Relaxed point defects in BiAuO3 (Pbcm)

Each is one defect in a periodic cell, named by the atoms that it adds and removes. Nearby atoms may have rearranged, and its site needn't be the most stable one. Unless it was free, the lattice is the bulk crystal's, which may come from another functional.

Bi in place of one O atom (Au16Bi17O47, charge -2, atomic moments summing to 0.8 μB), loosely relaxed in r2SCAN:
80
Lattice="-8.1138 0 5.5992 8.1138 0 5.5992 0 13.0604 0" pbc="T T T"
Bi -1.228 5.535 1.365
Au -0.295 8.769 1.415
Bi 1.217 12.04 1.476
Au -0.091 2.264 1.792
O -2.991 5.868 2.599
O -3.022 0.889 2.749
O 3.258 12.048 2.694
O 3.31 3.309 2.807
O 1.058 5.647 2.834
O -0.975 7.543 2.819
O 3.008 7.598 2.795
O -3.295 9.748 2.802
O 0.702 9.788 2.808
O -1.079 3.58 2.928
O -1.164 12.024 2.885
O 1.074 0.222 3.313
Bi -4.9 0.777 4.025
Bi -2.893 7.504 4.08
Au 3.857 10.819 4.144
Bi -0.933 0.896 4.178
Bi 2.928 0.898 4.193
Au -3.821 4.23 4.244
Au 4.378 4.309 4.171
Au 0.258 4.392 4.193
Bi 1.124 7.507 4.25
Bi 5.239 7.586 4.237
Au -4.326 10.763 4.186
Au -0.305 10.787 4.214
O 7.207 3.36 5.281
O -7.062 5.566 5.362
O 1.238 5.547 5.473
O 5.136 5.604 5.479
O -5.175 12.047 5.452
O 3.07 12.101 5.455
O 7.126 12.066 5.526
O -0.657 3.3 5.598
O 3.46 3.307 5.631
O -3.089 5.616 5.556
O -1.018 7.463 5.612
O -7.42 9.742 5.586
O -3.324 9.794 5.599
O 0.71 9.775 5.611
O 4.759 9.759 5.591
O -0.909 12.128 5.566
O -3.06 0.896 5.651
O 1.165 1.048 5.697
O 5.285 0.954 5.694
Bi -6.025 3.082 5.724
O 2.985 7.496 5.706
O -5.224 7.589 5.709
O 7.012 7.557 5.66
O -7.09 1.032 6.151
Bi -1.255 5.539 6.919
Bi 5.312 12.014 6.908
Au -3.825 2.189 7.029
Au 4.443 2.224 6.989
Au 0.369 2.289 6.999
Bi 2.96 5.528 7.032
Au -0.312 8.733 6.989
Au -4.334 8.822 7.003
Au 3.75 8.765 7.019
Bi 1.126 12.116 7.006
Bi -5.121 5.764 7.114
Bi -2.779 12.157 7.081
O 1.181 0.984 8.32
O -0.826 3.295 8.251
O 1.033 5.688 8.28
O -1.144 7.485 8.313
O -0.823 12.034 8.344
O 3.367 3.173 8.385
O -3.102 5.602 8.361
O 3.001 7.557 8.41
O -3.241 9.746 8.402
O 0.719 9.745 8.381
O 3.065 11.976 8.366
O -2.723 0.82 8.475
Au 0.109 4.44 9.576
Bi 1.153 7.538 9.772
Au -0.231 10.807 9.778
Bi -1.077 1.13 9.883

Au in place of one O atom (Au17Bi16O47, charge +1), loosely relaxed in r2SCAN:
80
Lattice="-8.1138 0 5.5992 8.1138 0 5.5992 0 13.0604 0" pbc="T T T"
Au 0.318 2.218 1.416
Bi -1.124 5.554 1.405
Au -0.319 8.78 1.407
Bi 1.166 12.047 1.411
O -3.025 0.916 2.764
O 1.07 0.967 2.766
O 3.436 3.234 2.849
O -0.636 3.302 2.797
O -1.052 7.518 2.761
O 2.98 7.603 2.802
O -3.352 9.74 2.802
O 0.658 9.827 2.804
O -1.067 12.13 2.842
O 2.994 12.127 2.845
O -2.86 5.599 2.872
O 1.095 5.627 2.889
Bi -5.147 0.786 4.079
Bi -1.192 1 4.224
Bi 2.882 1.007 4.209
Au -3.737 4.327 4.184
Au 0.355 4.321 4.211
Au 4.427 4.316 4.206
Bi -2.87 7.538 4.178
Bi 1.14 7.563 4.247
Bi 5.259 7.561 4.239
Au -4.366 10.768 4.183
Au -0.35 10.852 4.195
Au 3.734 10.854 4.197
O -7.048 5.588 5.533
O 5.188 5.597 5.532
O -5.172 12.042 5.493
O -1.087 12.129 5.545
O 2.97 12.11 5.542
O 7.064 12.077 5.545
O -3.059 0.932 5.615
O 1.067 0.945 5.617
Au -5.572 3.266 5.597
O -0.635 3.265 5.6
O 3.461 3.264 5.598
O 7.455 3.265 5.598
O -3.053 5.591 5.581
O 1.07 5.581 5.58
O -7.434 9.795 5.601
O -3.354 9.794 5.599
O 0.614 9.793 5.599
O 4.708 9.794 5.599
O -7.049 0.941 5.665
O 5.184 0.928 5.665
O -5.17 7.546 5.705
O -1.089 7.46 5.657
O 2.969 7.482 5.658
O 7.06 7.512 5.658
Au -3.738 2.198 7.013
Au 0.357 2.208 6.986
Au 4.428 2.214 6.99
Bi -1.192 5.526 6.974
Bi 2.884 5.521 6.988
Au -0.349 8.736 7.007
Au 3.734 8.735 7.004
Au -4.365 8.818 7.017
Bi 1.141 12.025 6.953
Bi 5.258 12.028 6.962
Bi -2.87 12.051 7.022
Bi -5.147 5.741 7.121
O -2.858 0.929 8.326
O 1.098 0.9 8.305
O 3.435 3.297 8.345
O -0.635 3.229 8.399
O -3.027 5.612 8.431
O 1.073 5.563 8.432
O -1.062 7.458 8.362
O 2.997 7.462 8.355
O -3.354 9.847 8.399
O 0.658 9.763 8.396
O 2.978 11.984 8.399
O -1.055 12.071 8.442
Bi -1.125 0.973 9.795
Au 0.317 4.313 9.78
Bi 1.168 7.54 9.787
Au -0.319 10.808 9.794

Au in place of one O atom (Au17Bi16O47, charge -1), loosely relaxed in r2SCAN:
80
Lattice="-8.1138 0 5.5992 8.1138 0 5.5992 0 13.0604 0" pbc="T T T"
Au 0.297 2.218 1.402
Bi -1.189 5.601 1.401
Au -0.296 8.789 1.443
Bi 1.147 12.063 1.414
O -3.002 5.905 2.588
O 1.086 0.961 2.735
O -3.054 0.927 2.799
O -0.657 3.271 2.813
O 2.991 7.57 2.772
O -3.373 9.775 2.797
O 0.71 9.837 2.807
O 3.357 3.225 2.885
O 1.17 5.602 2.92
O -0.924 7.539 2.859
O -1.067 12.12 2.851
O 2.931 12.071 2.856
Bi -5.145 0.833 4.126
Bi 2.953 1.012 4.132
Bi -1.203 1.002 4.247
Au -3.716 4.286 4.154
Au 0.363 4.302 4.21
Au 4.405 4.303 4.181
Bi -2.87 7.525 4.15
Bi 5.219 7.546 4.23
Au -4.372 10.784 4.2
Au -0.315 10.849 4.2
Au 3.729 10.831 4.203
Bi 1.144 7.507 4.263
O -7.074 5.609 5.543
O -2.958 5.631 5.507
O 5.215 5.584 5.469
O -5.169 12.052 5.522
O 6.998 12.051 5.487
O 1.07 0.967 5.61
Au -5.643 3.278 5.597
O -0.652 3.268 5.601
O 3.462 3.262 5.595
O 7.392 3.26 5.596
O 1.067 5.561 5.588
O 3.053 7.475 5.634
O -7.453 9.795 5.607
O -3.358 9.797 5.6
O 0.661 9.796 5.604
O 4.736 9.791 5.597
O -1.046 12.118 5.552
O 3.046 12.109 5.566
O -7.075 0.913 5.659
O -3 0.89 5.666
O 5.202 0.93 5.708
O -5.16 7.534 5.676
O -1.043 7.481 5.658
O 6.989 7.537 5.728
Bi -1.192 5.527 6.944
Bi 1.144 12.081 6.944
Au -3.754 2.22 7.037
Au 0.363 2.226 6.987
Au 4.407 2.216 7.003
Au -0.31 8.743 7.011
Au -4.369 8.805 6.999
Au 3.728 8.757 6.996
Bi 5.218 12.038 6.97
Bi 2.965 5.516 7.076
Bi -5.146 5.699 7.08
Bi -2.871 12.065 7.051
O 1.165 0.928 8.279
O 3.375 3.296 8.31
O 2.92 7.523 8.341
O -0.656 3.251 8.388
O -3.06 5.596 8.384
O -1.053 7.469 8.362
O -3.37 9.816 8.401
O 0.714 9.753 8.405
O -0.935 12.044 8.356
O 2.988 12.021 8.429
O 1.098 5.566 8.474
O -2.979 0.671 8.571
Bi -1.181 0.932 9.798
Au 0.298 4.308 9.797
Bi 1.148 7.524 9.785
Au -0.296 10.798 9.769

Au in place of one O atom (Au17Bi16O47, charge -3), loosely relaxed in r2SCAN:
80
Lattice="-8.1138 0 5.5992 8.1138 0 5.5992 0 13.0604 0" pbc="T T T"
Au 0.413 2.457 1.304
Bi -1.238 5.563 1.418
Au -0.342 8.772 1.433
Bi 1.179 12.046 1.356
O 1.382 1.02 2.369
O -3.036 5.826 2.671
O 2.86 7.519 2.7
O 3.448 3.295 2.847
O -3.361 9.72 2.848
O 0.746 9.755 2.769
O -0.947 12.114 2.759
O -3.062 0.954 2.893
O 1.056 5.537 2.888
O -0.962 7.563 2.885
O -0.959 3.232 3.025
O 2.828 12.039 2.972
Bi 2.985 1.017 3.99
Au -0.259 10.82 4.136
Bi -5.349 0.712 4.163
Bi -1.169 1.11 4.178
Au -3.803 4.301 4.179
Au 0.213 4.312 4.245
Au 4.412 4.347 4.212
Bi -2.896 7.506 4.185
Bi 1.112 7.494 4.241
Bi 5.188 7.599 4.258
Au -4.286 10.753 4.284
Au 3.731 10.837 4.258
O -7.203 0.163 5.1
O 6.737 11.982 5.353
O 1.011 1.024 5.515
O -2.988 5.579 5.544
O 5.166 5.628 5.523
O 0.665 9.729 5.548
O -0.968 12.042 5.516
Au -5.616 3.091 5.581
O 3.501 3.296 5.642
O 7.347 3.491 5.634
O 1.103 5.544 5.56
O -7.136 5.76 5.558
O -5.124 7.529 5.62
O 3.037 7.559 5.594
O -3.269 9.718 5.647
O -7.552 9.769 5.554
O 4.771 9.792 5.626
O 3.146 12.171 5.619
O -0.747 3.319 5.676
O -1.085 7.451 5.694
O -4.891 12.029 5.7
O 6.868 7.541 5.767
O -2.584 0.971 5.905
O 5.343 0.984 5.903
Au 0.385 2.28 6.947
Bi 1.128 12.123 6.856
Bi -1.259 5.507 7.005
Bi 2.936 5.503 7.047
Bi -5.289 5.62 7.043
Au -0.315 8.74 7.001
Au -4.38 8.758 7.004
Au 3.738 8.771 7.005
Bi -2.785 12.108 7.048
Bi 5.209 12.085 7.019
Au 4.421 2.261 7.093
Au -3.47 2.376 7.074
O 1.299 0.96 8.103
O 3.3 3.388 8.296
O 2.925 7.547 8.335
O 0.719 9.806 8.349
O -0.821 12.146 8.304
O -0.593 3.311 8.388
O -3.08 5.636 8.406
O -1.055 7.525 8.404
O 1.151 5.628 8.47
O -3.434 9.759 8.453
O 2.937 11.935 8.539
O -3.061 0.461 8.767
Au -0.358 10.801 9.705
Au 0.292 4.422 9.805
Bi 1.162 7.59 9.758
Bi -1.183 0.895 9.879

Au in place of one O atom (Au17Bi16O47, charge -2, atomic moments summing to 0.9 μB), loosely relaxed in r2SCAN:
80
Lattice="-8.1138 0 5.5992 8.1138 0 5.5992 0 13.0604 0" pbc="T T T"
Au 0.47 2.464 1.337
Bi -1.211 5.551 1.42
Au -0.347 8.776 1.436
Bi 1.209 12.052 1.39
O 1.392 1.02 2.435
O -3.002 5.766 2.72
O 2.879 7.541 2.727
O -3.044 0.947 2.836
O -3.358 9.707 2.847
O 0.718 9.772 2.79
O -0.958 12.132 2.762
O 3.424 3.26 2.866
O 1.041 5.551 2.894
O -0.982 7.551 2.869
O 2.954 12.08 2.941
O -0.953 3.231 3.018
Bi 2.947 1.027 4.074
Au -0.293 10.839 4.149
Bi -5.331 0.702 4.163
Bi -1.199 1.127 4.161
Au -3.761 4.318 4.171
Au 0.206 4.312 4.248
Au 4.411 4.333 4.207
Bi -2.888 7.516 4.186
Bi 1.107 7.505 4.247
Bi 5.204 7.59 4.266
Au -4.295 10.736 4.276
Au 3.76 10.834 4.251
O -7.184 0.203 5.155
O 6.729 11.998 5.355
O 1.02 1.01 5.51
O 5.179 5.61 5.516
O -7.109 5.734 5.538
O -1.013 12.065 5.529
Au -5.573 3.142 5.568
O 3.478 3.297 5.633
O 7.404 3.458 5.634
O 1.093 5.547 5.563
O -2.999 5.581 5.563
O 3.022 7.536 5.611
O -7.549 9.779 5.567
O 0.636 9.753 5.562
O 4.762 9.765 5.626
O 3.105 12.13 5.616
O -0.751 3.302 5.676
O -5.133 7.538 5.652
O -1.088 7.452 5.698
O -3.262 9.732 5.652
O -4.905 12.006 5.689
O -2.759 0.951 5.781
O 5.275 0.963 5.823
O 6.901 7.529 5.758
Au 0.383 2.261 6.944
Bi 1.125 12.089 6.885
Bi -1.238 5.52 7.007
Bi 2.918 5.501 7.027
Au -0.328 8.746 7.01
Au -4.366 8.774 7.018
Au 3.737 8.751 7.012
Bi -2.798 12.103 7.019
Bi 5.214 12.075 7.01
Au 4.413 2.249 7.058
Au -3.603 2.26 7.071
Bi -5.264 5.659 7.064
O 1.282 0.948 8.12
O 3.348 3.382 8.305
O -0.874 12.157 8.346
O -0.584 3.274 8.399
O -3.078 5.614 8.4
O -1.05 7.508 8.406
O 2.944 7.521 8.352
O -3.389 9.769 8.45
O 0.703 9.815 8.357
O 1.138 5.618 8.452
O 2.921 11.922 8.539
O -2.982 0.769 8.557
Au -0.371 10.806 9.723
Au 0.317 4.398 9.795
Bi 1.166 7.586 9.765
Bi -1.125 0.929 9.894

Au in place of one Bi atom (Au17Bi15O48, charge -2), loosely relaxed in r2SCAN:
80
Lattice="-8.1138 0 5.5992 8.1138 0 5.5992 0 13.0604 0" pbc="T T T"
Au 0.311 2.222 1.391
Bi -1.157 5.506 1.391
Au -0.331 8.747 1.394
Bi 1.2 12.103 1.471
O -3.014 0.962 2.742
O 3.052 11.948 2.728
O 1.028 0.954 2.75
O -0.676 3.283 2.791
O 3.414 3.378 2.754
O -2.966 5.566 2.843
O -1.074 7.488 2.751
O 2.975 7.488 2.75
O -3.401 9.763 2.821
O 0.657 9.76 2.808
O 1.103 5.554 2.851
O -1.086 12.09 2.865
Bi -1.096 0.947 4.199
Bi -5.222 0.982 4.198
Au 2.82 1.013 4.198
Au -3.724 4.316 4.196
Au 0.338 4.293 4.196
Au 4.402 4.338 4.197
Bi -2.895 7.541 4.199
Bi 1.174 7.529 4.197
Bi 5.236 7.553 4.198
Au -4.392 10.834 4.199
Au -0.341 10.814 4.199
Au 3.729 10.785 4.198
O -2.963 5.565 5.55
O 1.104 5.554 5.543
O -5.146 12.12 5.524
O -1.079 12.09 5.536
O 6.992 12.115 5.518
O 1.03 0.955 5.641
O -4.722 3.302 5.614
O -0.675 3.283 5.603
O 7.443 3.326 5.606
O 3.418 3.376 5.641
O -7.021 5.585 5.56
O 5.162 5.589 5.557
O -5.123 7.505 5.622
O -1.077 7.489 5.646
O 2.974 7.49 5.648
O 7.031 7.49 5.642
O -7.463 9.772 5.578
O -3.401 9.764 5.578
O 0.66 9.759 5.587
O 4.735 9.754 5.596
O -7.018 0.949 5.665
O -3.014 0.959 5.66
O 5.16 0.966 5.677
O 3.051 11.961 5.658
Bi 1.202 12.104 6.922
Au -3.741 2.243 7.012
Au 0.31 2.221 7
Au 4.375 2.246 6.988
Bi -5.216 5.49 7.007
Bi -1.156 5.507 7.005
Bi 2.897 5.492 6.988
Au -4.383 8.743 6.994
Au -0.332 8.748 7.001
Au 3.729 8.745 7.006
Bi -2.954 12.111 7.042
Bi 5.163 12.111 6.955
O -2.969 0.964 8.331
O 1.103 0.95 8.325
O -0.669 3.326 8.388
O 3.387 3.303 8.382
O -2.953 5.591 8.436
O 1.088 5.586 8.433
O -1.082 7.491 8.352
O 2.991 7.503 8.375
O -3.377 9.747 8.406
O 0.651 9.773 8.416
O -1.124 12.116 8.479
O 2.968 12.118 8.472
Bi -1.218 0.986 9.797
Au 0.323 4.338 9.798
Bi 1.184 7.555 9.798
Au -0.35 10.838 9.797

Au in place of one Bi atom (Au17Bi15O48, charge -1, atomic moments summing to 1 μB), loosely relaxed in r2SCAN:
80
Lattice="-8.1138 0 5.5992 8.1138 0 5.5992 0 13.0604 0" pbc="T T T"
Au 0.424 2.199 1.415
Bi -1.114 5.511 1.397
Au -0.349 8.768 1.389
Bi 1.199 12.029 1.467
O -3.007 0.979 2.691
O 3.335 3.45 2.734
O -1.032 7.479 2.749
O 3.011 7.488 2.747
O 3.026 11.75 2.678
O 1.202 0.922 2.775
O -0.561 3.26 2.801
O 1.125 5.597 2.842
O -3.386 9.803 2.808
O 0.618 9.811 2.792
O -2.919 5.598 2.854
O -1.097 12.139 2.864
Bi -5.271 0.994 4.197
Bi -1.184 0.972 4.201
Au 2.882 1.027 4.202
Au -3.674 4.339 4.199
Au 0.41 4.31 4.193
Au 4.374 4.345 4.199
Bi -2.851 7.529 4.199
Bi 5.266 7.516 4.197
Bi 1.199 7.551 4.198
Au 3.756 10.698 4.201
Au -4.393 10.831 4.206
Au -0.36 10.864 4.198
O -7.029 5.565 5.539
O -2.91 5.594 5.541
O 1.128 5.598 5.543
O -5.147 12.109 5.535
O -1.101 12.132 5.536
O 6.867 12.189 5.513
O -7.024 0.924 5.638
O 1.191 0.927 5.571
O 4.823 0.959 5.567
O 7.511 3.241 5.624
O -4.69 3.328 5.588
O -0.567 3.274 5.592
O 5.188 5.557 5.558
O -5.126 7.528 5.614
O 3.011 7.496 5.647
O 7.059 7.469 5.649
O 4.8 9.741 5.618
O -3.38 9.815 5.608
O 0.62 9.8 5.593
O -7.542 9.859 5.577
O -2.992 0.971 5.747
O 3.349 3.435 5.664
O -1.035 7.476 5.655
O 3.034 11.778 5.711
Bi 1.203 12.035 6.929
Au 0.441 2.206 6.952
Au -3.818 2.267 7.035
Au 4.31 2.272 6.982
Bi -5.2 5.519 7.004
Bi -1.113 5.511 6.997
Bi 2.916 5.522 6.991
Au -4.35 8.741 6.992
Au 3.761 8.743 7.011
Au -0.347 8.768 7.008
Bi -3.031 12.055 7.016
Bi 5.083 12.055 6.986
O 1.155 0.927 8.295
O -0.583 3.228 8.36
O 3.415 3.335 8.412
O -2.93 5.562 8.439
O 1.09 5.564 8.45
O -1.049 7.474 8.354
O 2.985 7.518 8.377
O -3.312 9.722 8.398
O 0.578 9.87 8.406
O -3.343 0.962 8.476
O 2.957 12.098 8.473
O -1.232 12.204 8.477
Bi -1.399 1.003 9.809
Au 0.363 4.276 9.792
Bi 1.181 7.534 9.799
Au -0.431 10.925 9.793
